Relaxed structures from a DFT study of the aqueous equilibrium [Co(H2O)6]²⁺ + C4H4O4²⁻ ⇌ [Co(C4H4O4)(H2O)5] + H2O; ligand, in any protonation state: succinate

They can include metastable forms and fragments. Learned potentials proposed many of the starting structures.

A dissolved species (4 C, 1 Co, 14 H and 9 O atoms, quartet), relaxed in B3LYP-D4 in a continuum of water:
28
pbc="F F F"
Co -1.116 -0.746 0.446
O 1.068 2.414 0.334
C 1.946 1.538 0.601
O 2.113 1.045 1.755
C 2.832 1.041 -0.54
C 2.066 0.871 -1.854
C 0.764 0.097 -1.707
O 0.617 -0.608 -0.651
O -0.108 0.188 -2.609
H 3.306 0.099 -0.231
H 3.641 1.777 -0.685
H 2.691 0.335 -2.589
H 1.823 1.842 -2.31
O -2.951 -0.991 1.522
O -1.373 1.361 0.504
O 0.068 -0.661 2.223
O -2.222 -0.849 -1.394
O -0.965 -2.885 0.6
H -3.349 -0.16 1.829
H -2.892 -1.554 2.311
H -1.894 1.709 -0.235
H -0.493 1.832 0.465
H 0.808 -0.001 2.139
H -0.432 -0.399 3.012
H -2.998 -0.269 -1.436
H -1.541 -0.452 -2.013
H -1.356 -3.367 -0.147
H -0.051 -3.206 0.659

A dissolved species (4 C, 1 Co, 12 H and 8 O atoms, quartet), relaxed in B3LYP-D4 in a continuum of water:
25
pbc="F F F"
Co -0.038 -1.001 -0.552
O 2.239 1.124 0.873
C 1.183 1.499 0.31
O 0.715 0.947 -0.751
C 0.327 2.582 0.948
C -0.712 1.943 1.914
C -1.464 0.827 1.205
O -0.921 -0.336 1.226
O -2.508 1.088 0.561
H 0.957 3.279 1.518
H -0.201 3.138 0.16
H -0.191 1.531 2.79
H -1.411 2.724 2.245
O -1.868 -0.48 -1.561
O 1.739 -1.517 0.539
O -0.711 -3.001 -0.306
O 0.74 -1.601 -2.454
H -2.314 0.119 -0.908
H -1.743 0.049 -2.364
H 2.172 -0.638 0.694
H 2.374 -2.042 0.028
H -0.715 -3.548 -1.108
H -0.219 -3.515 0.355
H 1.157 -0.87 -2.938
H 1.411 -2.302 -2.423

A dissolved species (4 C, 1 Co, 14 H and 9 O atoms, quartet), relaxed in B3LYP-D4 in a continuum of water:
28
pbc="F F F"
Co 0.177 0.99 0.966
O -2.529 -1.116 -0.822
C -1.471 -1.778 -1.035
O -0.913 -2.508 -0.16
C -0.812 -1.685 -2.411
C 0.717 -1.635 -2.333
C 1.24 -0.623 -1.324
O 0.429 0.287 -0.941
O 2.421 -0.723 -0.903
H -1.116 -2.571 -2.993
H -1.212 -0.805 -2.933
H 1.142 -2.614 -2.072
H 1.137 -1.37 -3.319
O 0.292 2.99 0.175
O 2.296 0.833 1.243
O -1.95 1.078 0.674
O -0.038 1.845 2.904
O -0.048 -0.959 1.815
H 0.947 3.084 -0.536
H 0.519 3.676 0.824
H 2.531 0.252 0.46
H 2.542 0.323 2.031
H -2.235 0.278 0.155
H -2.204 1.837 0.127
H -0.909 2.231 3.091
H 0.146 1.249 3.648
H -0.697 -0.966 2.536
H -0.403 -1.601 1.134

A dissolved species (4 C, 1 Co, 14 H and 9 O atoms, quartet), relaxed in B3LYP-D4 in a continuum of water:
28
pbc="F F F"
Co 0.061 1.159 -0.796
O 1.874 -0.902 1.391
C 0.973 -1.469 2.104
O 0.684 -1.107 3.267
C 0.211 -2.647 1.492
C -1.271 -2.325 1.199
C -1.396 -1.265 0.119
O -1.024 -0.084 0.438
O -1.801 -1.582 -1.029
H 0.242 -3.478 2.214
H 0.71 -2.979 0.571
H -1.755 -1.956 2.117
H -1.787 -3.24 0.879
O 1.152 2.459 -2.08
O 1.378 -0.493 -1.173
O 1.342 1.672 0.844
O -1.078 0.502 -2.476
O -1.229 2.816 -0.332
H 1.001 2.311 -3.028
H 1.023 3.411 -1.943
H 1.664 -0.802 -0.264
H 2.191 -0.269 -1.652
H 1.618 0.806 1.25
H 0.918 2.181 1.552
H -1.814 1.089 -2.711
H -1.491 -0.32 -2.074
H -0.844 3.697 -0.465
H -1.552 2.814 0.584

A dissolved species with 12 outer waters (4 C, 1 Co, 38 H and 21 O atoms, quartet), relaxed in B3LYP-D4 in a continuum of water:
64
pbc="F F F"
Co -0.841 -1.095 0.274
O 1.739 1.873 -0.069
C 2.503 0.927 0.299
O 2.589 0.541 1.503
C 3.355 0.232 -0.752
C 2.61 -0.041 -2.058
C 1.252 -0.697 -1.866
O 0.983 -1.173 -0.721
O 0.45 -0.731 -2.843
H 3.756 -0.696 -0.325
H 4.215 0.89 -0.959
H 3.212 -0.705 -2.702
H 2.455 0.878 -2.639
O -2.746 -1.01 1.232
O -0.91 1.037 0.014
O 0.235 -0.897 2.089
O -1.852 -1.297 -1.649
O -0.799 -3.197 0.664
H -2.884 -0.125 1.636
H -2.766 -1.665 1.97
H -1.484 1.281 -0.753
H -0.013 1.419 -0.116
H 1.063 -0.397 1.93
H -0.217 -0.4 2.82
H -2.41 -0.496 -1.781
H -1.062 -1.147 -2.245
H -1.235 -3.686 -0.076
H 0.14 -3.516 0.741
O -2.306 2.254 -4.311
H -2.712 1.754 -5.034
H -1.334 2.03 -4.349
O 3.434 -2.026 2.038
H 3.182 -1.089 1.848
H 3.439 -2.093 3.005
O -2.203 -4.028 -1.528
H -3.104 -4.318 -1.319
H -2.274 -3.06 -1.696
O 0.318 1.655 -4.252
H 0.715 2.276 -3.595
H 0.388 0.772 -3.82
O -2.557 1.612 2.124
H -3.161 2.361 2.017
H -1.928 1.646 1.366
O 1.52 2.131 3.531
H 1.174 2.873 2.989
H 1.925 1.546 2.848
O 0.66 3.863 1.492
H 1.04 3.145 0.93
H -0.299 3.778 1.383
O 1.452 3.322 -2.35
H 1.601 2.764 -1.545
H 0.871 4.037 -2.052
O -2.838 1.252 -1.874
H -3.677 1.603 -1.542
H -2.712 1.636 -2.784
O -0.779 0.682 4.048
H -1.468 1.125 3.508
H 0.021 1.257 3.953
O -2.4 -3.154 2.912
H -1.736 -3.334 2.206
H -1.878 -2.95 3.702
O 1.764 -3.961 1.003
H 2.338 -3.233 1.354
H 2.186 -4.233 0.175
